Relaxed structures: P21/m TaSe3(001) on Pca21 HfO2(100)

3 cells of TaSe3(001) on 4 of HfO2(100), with [100] along [010]; the film is strained by +1.6% and −4.5% in the plane and +1.8% along its normal. The learned potential PET-MAD placed the film on the substrate, for up to three pairs of terminations. DFT then relaxed up to 6 Å on each side of the interface, with the rest of the substrate held and the rest of the film rigid, and the same atoms of each slab alone.

The interface (56 Hf, 112 O, 72 Se and 24 Ta atoms), relaxed in r2SCAN+rVV10:
264
Lattice="10.0294 0 0 0 10.0742 0 0 0 53.76" pbc="T T F"
O 0.015 3.817 7.267
O 5.029 3.817 7.267
O 0.015 8.854 7.267
O 5.029 8.854 7.267
O 2.463 1.127 7.453
O 7.478 1.127 7.453
O 2.463 6.164 7.453
O 7.478 6.164 7.453
Hf 1.203 2.534 8.202
Hf 6.218 2.534 8.202
Hf 1.203 7.571 8.202
Hf 6.218 7.571 8.202
Hf 3.792 4.989 8.383
Hf 8.807 4.989 8.383
Hf 3.792 10.026 8.383
Hf 8.807 10.026 8.383
O 2.72 3.434 9.07
O 7.735 3.434 9.07
O 2.72 8.472 9.07
O 7.735 8.472 9.07
O 0.083 1.286 9.319
O 5.097 1.286 9.319
O 0.083 6.323 9.319
O 5.097 6.323 9.319
O 0.11 3.794 9.857
O 5.124 3.794 9.857
O 0.11 8.831 9.857
O 5.124 8.831 9.857
O 2.738 0.844 10.196
O 7.753 0.844 10.196
O 2.738 5.881 10.196
O 7.753 5.881 10.196
Hf 3.818 2.518 10.792
Hf 8.833 2.518 10.792
Hf 3.818 7.554 10.792
Hf 8.833 7.554 10.792
Hf 1.179 5.009 11.117
Hf 6.193 5.009 11.117
Hf 1.179 10.046 11.117
Hf 6.193 10.046 11.117
O 2.18 3.27 11.689
O 7.194 3.27 11.689
O 2.18 8.307 11.689
O 7.194 8.307 11.689
O 4.831 1.26 12.109
O 9.846 1.26 12.109
O 4.831 6.297 12.109
O 9.846 6.297 12.109
O 4.823 3.772 12.416
O 9.838 3.772 12.416
O 4.823 8.809 12.416
O 9.838 8.809 12.416
O 2.146 0.694 12.904
O 7.16 0.694 12.904
O 2.146 5.731 12.904
O 7.16 5.731 12.904
Hf 1.165 2.522 13.422
Hf 6.18 2.522 13.422
Hf 1.165 7.559 13.422
Hf 6.18 7.559 13.422
Hf 3.849 0.003 13.763
Hf 8.864 0.003 13.763
Hf 3.849 5.04 13.763
Hf 8.864 5.04 13.763
O 2.869 3.213 14.281
O 7.884 3.213 14.281
O 2.869 8.25 14.281
O 7.884 8.25 14.281
O 0.203 1.261 14.819
O 5.218 1.261 14.819
O 0.203 6.298 14.819
O 5.218 6.298 14.819
O 0.203 3.779 14.978
O 5.218 3.779 14.978
O 0.203 8.816 14.978
O 5.218 8.816 14.978
O 2.869 0.694 15.515
O 7.884 0.694 15.515
O 2.869 5.731 15.515
O 7.884 5.731 15.515
Hf 3.849 2.522 16.033
Hf 8.864 2.522 16.033
Hf 3.849 7.559 16.033
Hf 8.864 7.559 16.033
Hf 1.165 0.003 16.375
Hf 6.18 0.003 16.375
Hf 1.165 5.04 16.375
Hf 6.18 5.04 16.375
O 2.146 3.213 16.893
O 7.16 3.213 16.893
O 2.146 8.25 16.893
O 7.16 8.25 16.893
O 4.812 1.261 17.43
O 9.826 1.261 17.43
O 4.812 6.298 17.43
O 9.826 6.298 17.43
O 4.812 3.779 17.589
O 9.826 3.779 17.589
O 4.812 8.816 17.589
O 9.826 8.816 17.589
O 2.146 0.694 18.126
O 7.16 0.694 18.126
O 2.146 5.731 18.126
O 7.16 5.731 18.126
Hf 1.165 2.522 18.645
Hf 6.18 2.522 18.645
Hf 1.165 7.559 18.645
Hf 6.18 7.559 18.645
Hf 3.849 0.003 18.986
Hf 8.864 0.003 18.986
Hf 3.849 5.04 18.986
Hf 8.864 5.04 18.986
O 2.869 3.213 19.504
O 7.884 3.213 19.504
O 2.869 8.25 19.504
O 7.884 8.25 19.504
O 0.189 1.26 20.002
O 5.214 1.25 19.994
O 0.194 6.281 19.951
O 5.218 6.287 19.995
O 0.173 3.781 20.315
O 5.2 3.778 20.294
O 0.195 8.828 20.297
O 5.197 8.812 20.287
O 7.866 0.726 20.733
O 2.829 0.762 20.717
O 2.846 5.786 20.72
O 7.876 5.759 20.742
Hf 3.83 2.499 21.289
Hf 8.826 2.495 21.288
Hf 3.845 7.531 21.296
Hf 8.858 7.534 21.269
Hf 1.173 0.052 21.624
Hf 6.237 5.008 21.623
Hf 1.196 5.062 21.603
Hf 6.217 10.046 21.613
O 2.228 3.335 22.208
O 7.242 3.292 22.206
O 7.257 8.326 22.184
O 2.299 8.463 22.202
O 0.018 6.44 22.442
O 4.878 1.229 22.528
O 4.931 6.279 22.549
O 9.904 1.348 22.591
O 4.925 8.796 23.049
O 4.882 3.767 23.059
O 9.931 8.929 23.088
O 9.922 3.903 23.175
O 7.294 0.86 23.348
O 2.339 5.975 23.317
O 2.255 0.93 23.355
O 7.349 5.88 23.398
Hf 6.142 2.383 24.005
Hf 1.247 2.544 24.012
Hf 1.221 7.54 23.951
Hf 6.257 7.482 23.991
Hf 3.839 5.081 24.192
Hf 3.762 10.03 24.157
Hf 8.824 0.033 24.264
Hf 8.757 4.95 24.417
O 7.521 8.706 24.903
O 7.414 3.513 24.984
O 2.58 3.672 24.952
O 9.962 6.452 24.966
O 2.561 8.654 24.96
O 4.903 1.236 25.131
O 5.013 6.353 25.144
O 10.008 1.39 25.207
Se 9.728 4.731 27.099
Se 9.791 8.237 27.185
Se 0.193 1.441 27.719
Se 6.722 1.407 27.893
Se 6.578 4.806 27.954
Se 6.582 8.113 27.965
Se 3.818 3.088 28.197
Se 3.743 6.457 28.224
Se 3.807 9.815 28.201
Ta 8.455 3.161 28.647
Ta 8.49 6.47 28.606
Ta 8.493 9.742 28.67
Ta 4.723 1.413 29.948
Ta 4.717 4.783 29.967
Ta 4.717 8.13 29.97
Se 9.772 1.423 30.111
Se 9.515 4.782 30.309
Se 9.509 8.093 30.357
Se 2.812 3.096 30.575
Se 2.78 6.455 30.555
Se 2.805 9.814 30.581
Se 6.603 3.086 30.702
Se 6.591 6.451 30.709
Se 6.608 9.815 30.709
Se 4.803 1.419 32.745
Se 4.803 4.777 32.745
Se 4.803 8.135 32.745
Se 8.634 1.423 32.89
Se 8.634 4.781 32.89
Se 8.634 8.139 32.89
Se 1.908 3.11 33.167
Se 1.908 6.468 33.167
Se 1.908 9.826 33.167
Ta 6.679 3.107 33.452
Ta 6.679 6.465 33.452
Ta 6.679 9.823 33.452
Ta 2.894 1.427 34.894
Ta 2.894 4.785 34.894
Ta 2.894 8.143 34.894
Se 7.64 1.472 35.199
Se 7.64 4.83 35.199
Se 7.64 8.188 35.199
Se 4.83 3.102 35.493
Se 4.83 6.46 35.493
Se 4.83 9.818 35.493
Se 1.212 3.103 35.996
Se 1.212 6.461 35.996
Se 1.212 9.819 35.996
Se 3.226 1.433 37.719
Se 3.226 4.791 37.719
Se 3.226 8.149 37.719
Se 9.643 1.428 38.224
Se 9.643 4.786 38.224
Se 9.643 8.144 38.224
Se 6.828 3.065 38.517
Se 6.828 6.423 38.517
Se 6.828 9.781 38.517
Ta 1.549 3.11 38.829
Ta 1.549 6.468 38.829
Ta 1.549 9.826 38.829
Ta 7.796 1.43 40.263
Ta 7.796 4.788 40.263
Ta 7.796 8.146 40.263
Se 2.539 1.421 40.559
Se 2.539 4.779 40.559
Se 2.539 8.137 40.559
Se 5.846 3.119 40.826
Se 5.846 6.477 40.826
Se 5.846 9.835 40.826
Se 9.672 3.11 40.973
Se 9.672 6.468 40.973
Se 9.672 9.827 40.973
Se 7.848 1.437 43.006
Se 7.848 4.795 43.006
Se 7.848 8.153 43.006
Se 1.65 1.435 43.213
Se 1.65 4.793 43.213
Se 1.65 8.151 43.213
Se 4.901 3.122 43.372
Se 4.901 6.48 43.372
Se 4.901 9.838 43.372
Ta 9.714 3.117 43.725
Ta 9.714 6.475 43.725
Ta 9.714 9.833 43.725
Ta 5.91 1.442 45.074
Ta 5.91 4.8 45.074
Ta 5.91 8.158 45.074
Se 0.643 1.438 45.473
Se 0.643 4.796 45.473
Se 0.643 8.155 45.473
Se 7.835 3.118 45.758
Se 7.835 6.476 45.758
Se 7.835 9.834 45.758
Se 4.691 3.127 46.56
Se 4.691 6.485 46.56
Se 4.691 9.843 46.56

The strained slab of P21/m TaSe3(001) alone (72 Se and 24 Ta atoms), relaxed in r2SCAN+rVV10:
96
Lattice="10.0294 0 0 0 10.0742 0 0 0 33.6" pbc="T T F"
Se 9.718 1.435 7.111
Se 9.718 4.793 7.111
Se 9.718 8.151 7.111
Se 6.591 1.432 7.904
Se 6.591 4.791 7.904
Se 6.591 8.149 7.904
Se 3.804 3.113 8.168
Se 3.804 6.471 8.168
Se 3.804 9.829 8.168
Ta 8.501 3.111 8.584
Ta 8.501 6.469 8.584
Ta 8.501 9.827 8.584
Ta 4.696 1.435 9.92
Ta 4.696 4.793 9.92
Ta 4.696 8.151 9.92
Se 9.521 1.428 10.288
Se 9.521 4.786 10.288
Se 9.521 8.144 10.288
Se 2.767 3.115 10.503
Se 2.767 6.473 10.503
Se 2.767 9.831 10.503
Se 6.585 3.113 10.655
Se 6.585 6.471 10.655
Se 6.585 9.829 10.655
Se 4.778 1.436 12.684
Se 4.778 4.794 12.684
Se 4.778 8.152 12.684
Se 8.609 1.44 12.829
Se 8.609 4.798 12.829
Se 8.609 8.156 12.829
Se 1.883 3.127 13.106
Se 1.883 6.485 13.106
Se 1.883 9.843 13.106
Ta 6.654 3.124 13.392
Ta 6.654 6.482 13.392
Ta 6.654 9.841 13.392
Ta 2.869 1.444 14.834
Ta 2.869 4.802 14.834
Ta 2.869 8.16 14.834
Se 7.615 1.489 15.138
Se 7.615 4.847 15.138
Se 7.615 8.206 15.138
Se 4.804 3.119 15.433
Se 4.804 6.477 15.433
Se 4.804 9.835 15.433
Se 1.187 3.12 15.936
Se 1.187 6.478 15.936
Se 1.187 9.836 15.936
Se 3.201 1.45 17.658
Se 3.201 4.808 17.658
Se 3.201 8.166 17.658
Se 9.618 1.445 18.164
Se 9.618 4.803 18.164
Se 9.618 8.161 18.164
Se 6.803 3.082 18.456
Se 6.803 6.44 18.456
Se 6.803 9.798 18.456
Ta 1.524 3.127 18.769
Ta 1.524 6.485 18.769
Ta 1.524 9.843 18.769
Ta 7.771 1.447 20.203
Ta 7.771 4.805 20.203
Ta 7.771 8.163 20.203
Se 2.514 1.438 20.498
Se 2.514 4.797 20.498
Se 2.514 8.155 20.498
Se 5.821 3.136 20.765
Se 5.821 6.494 20.765
Se 5.821 9.852 20.765
Se 9.647 3.128 20.913
Se 9.647 6.486 20.913
Se 9.647 9.844 20.913
Se 7.822 1.454 22.945
Se 7.822 4.812 22.945
Se 7.822 8.17 22.945
Se 1.625 1.452 23.152
Se 1.625 4.81 23.152
Se 1.625 8.168 23.152
Se 4.876 3.139 23.312
Se 4.876 6.497 23.312
Se 4.876 9.855 23.312
Ta 9.689 3.134 23.665
Ta 9.689 6.492 23.665
Ta 9.689 9.85 23.665
Ta 5.885 1.46 25.014
Ta 5.885 4.817 25.014
Ta 5.885 8.176 25.014
Se 0.618 1.456 25.412
Se 0.618 4.814 25.412
Se 0.618 8.172 25.412
Se 7.81 3.135 25.697
Se 7.81 6.493 25.697
Se 7.81 9.851 25.697
Se 4.666 3.144 26.499
Se 4.666 6.502 26.499
Se 4.666 9.86 26.499
